Relaxed structures: I41md NbP(103) on I41md NbAs(103)

1 cell of NbP(103) on 1 of NbAs(103), with [010] along [010]; the film is strained by +3.6% and +3.1% in the plane and −2.0% along its normal. The learned potential PET-MAD placed the film on the substrate, for up to three pairs of terminations. DFT then relaxed up to 6 Å on each side of the interface, with the rest of the substrate held and the rest of the film rigid, and the same atoms of each slab alone.

The interface (10 As, 20 Nb and 10 P atoms), relaxed in r2SCAN+rVV10:
40
Lattice="3.4535 0 0 -1.7268 7.8209 0 0 0 38.4" pbc="T T F"
As -0.001 2.662 7.666
Nb 1.727 4.562 7.974
Nb -0.001 0.245 8.261
As 0.001 6.281 8.693
Nb 1.727 2.436 9.84
Nb 1.726 5.706 10.64
As -0.002 0.558 10.716
As -0.001 3.817 11.303
Nb 1.727 0.084 12.601
Nb 1.727 3.423 13.248
As 1.727 6.041 13.258
As 0 1.559 13.905
Nb 0.001 5.614 15.19
Nb 1.726 1.135 15.846
As 1.728 3.735 15.838
As 1.726 7.102 16.45
Nb 0.002 3.238 17.76
Nb 0 6.658 18.397
As 1.732 1.451 18.5
As 1.728 4.789 18.922
P 1.73 6.965 20.389
P 0.002 2.552 20.853
Nb 0.003 5.156 20.983
Nb 1.731 0.758 21.399
P 1.729 4.729 22.819
P -0.001 0.307 23.288
Nb 0.003 2.886 23.349
Nb 0.004 6.266 23.907
P 1.729 2.459 25.203
Nb 0.004 0.628 25.802
P 1.729 5.853 25.756
Nb 0.002 3.992 26.367
P 1.73 0.255 27.656
P 1.728 3.602 28.171
Nb 1.731 6.228 28.303
Nb 0.003 1.761 28.877
P 0.004 5.74 30.285
Nb 1.732 3.989 30.522
Nb 1.729 7.443 30.838
P 1.731 1.529 30.905

The strained slab of I41md NbP(103) alone (10 Nb and 10 P atoms), relaxed in r2SCAN+rVV10:
20
Lattice="3.4535 0 0 -1.7268 7.8209 0 0 0 24" pbc="T T F"
P 1.729 6.856 6.736
P -0.004 2.58 7.189
Nb 0.004 5.178 7.382
Nb 1.733 0.716 7.752
P 1.728 4.733 9.158
P -0.001 0.291 9.633
Nb 0.001 2.861 9.694
Nb 0.001 6.258 10.259
P 1.728 2.454 11.553
P 1.728 5.856 12.107
Nb 0.002 0.63 12.152
Nb 0.001 3.994 12.717
P 1.728 0.258 14.007
P 1.727 3.604 14.522
Nb 1.73 6.23 14.654
Nb 0.001 1.764 15.228
P 0.003 5.742 16.636
Nb 1.731 3.991 16.872
Nb 1.728 7.446 17.189
P 1.73 1.532 17.256
